Relaxed crystal structures

AgPSe3 (C2/m), relaxed in r2SCAN+rVV10:
{"group": "C2/m", "cell": {"a": 12.085, "b": 7.109, "c": 6.924, "beta": 127.87}, "sites": [["Ag", "4g", 0, 0.2147, 0], ["P", "4i", 0.1586, 0, 0.7262], ["Se", "4h", 0, 0.2378, 0.5], ["Se", "4i", 0.2186, 0, 0.0975], ["Se", "4i", 0.3235, 0, 0.6895]]}

Y3ThPSe5 (P21/m), relaxed in r2SCAN+rVV10:
{"group": "P2_1/m", "cell": {"a": 11.148, "b": 4.036, "c": 10.916, "beta": 90.32}, "sites": [["Y", "2e", 0.9875, 0.25, 0.31], ["Y", "2e", 0.491, 0.25, 0.1886], ["Th", "2e", 0.3208, 0.25, 0.495], ["Y", "2e", 0.8058, 0.25, 0.9938], ["Se", "2e", 0.046, 0.25, 0.8754], ["P", "2e", 0.5454, 0.25, 0.6316], ["Se", "2e", 0.8834, 0.25, 0.5554], ["Se", "2e", 0.3791, 0.25, 0.9469], ["Se", "2e", 0.2258, 0.25, 0.2001], ["Se", "2e", 0.7283, 0.25, 0.3012]]}

La3ThPSe5 (P21/m), relaxed in r2SCAN+rVV10:
{"group": "P2_1/m", "cell": {"a": 11.563, "b": 4.231, "c": 11.143, "beta": 90.54}, "sites": [["Th", "2e", 0.9954, 0.25, 0.3285], ["La", "2e", 0.4925, 0.25, 0.1885], ["La", "2e", 0.3013, 0.25, 0.5009], ["La", "2e", 0.8095, 0.25, 0.9961], ["Se", "2e", 0.0443, 0.25, 0.8678], ["Se", "2e", 0.5461, 0.25, 0.6265], ["P", "2e", 0.8836, 0.25, 0.5574], ["Se", "2e", 0.3766, 0.25, 0.9449], ["Se", "2e", 0.227, 0.25, 0.2049], ["Se", "2e", 0.7376, 0.25, 0.2975]]}

La3ThPSe5 (Pmn21), relaxed in r2SCAN+rVV10:
{"group": "Pmn2_1", "cell": {"a": 4.231, "b": 11.556, "c": 11.145}, "sites": [["Th", "2a", 0, 0.7483, 0.322], ["La", "2a", 0, 0.24, 0.1809], ["La", "2a", 0, 0.0509, 0.4992], ["La", "2a", 0, 0.5605, 0.9946], ["Se", "2a", 0, 0.7974, 0.8716], ["Se", "2a", 0, 0.2927, 0.6307], ["Se", "2a", 0, 0.6243, 0.5559], ["P", "2a", 0, 0.1354, 0.9404], ["Se", "2a", 0, 0.9789, 0.2011], ["Se", "2a", 0, 0.4863, 0.2945]]}

NaTh3PSe5 (Pmn21), relaxed in r2SCAN+rVV10:
{"group": "Pmn2_1", "cell": {"a": 4.097, "b": 11.353, "c": 11.12}, "sites": [["Na", "2a", 0, 0.7386, 0.315], ["Th", "2a", 0, 0.2367, 0.1891], ["Th", "2a", 0, 0.056, 0.4987], ["Th", "2a", 0, 0.5718, 0.9957], ["P", "2a", 0, 0.8014, 0.8703], ["Se", "2a", 0, 0.2938, 0.6234], ["Se", "2a", 0, 0.6237, 0.5579], ["Se", "2a", 0, 0.1273, 0.9463], ["Se", "2a", 0, 0.9792, 0.2043], ["Se", "2a", 0, 0.4701, 0.3054]]}

Ac3ThPSe5 (Pmn21), relaxed in r2SCAN+rVV10:
{"group": "Pmn2_1", "cell": {"a": 4.354, "b": 11.834, "c": 11.37}, "sites": [["Th", "2a", 0, 0.7494, 0.323], ["Ac", "2a", 0, 0.2415, 0.1825], ["Ac", "2a", 0, 0.0495, 0.5019], ["Ac", "2a", 0, 0.5604, 0.9968], ["Se", "2a", 0, 0.7978, 0.8742], ["Se", "2a", 0, 0.2914, 0.6369], ["Se", "2a", 0, 0.6262, 0.5532], ["P", "2a", 0, 0.141, 0.9372], ["Se", "2a", 0, 0.9773, 0.2051], ["Se", "2a", 0, 0.4904, 0.2929]]}
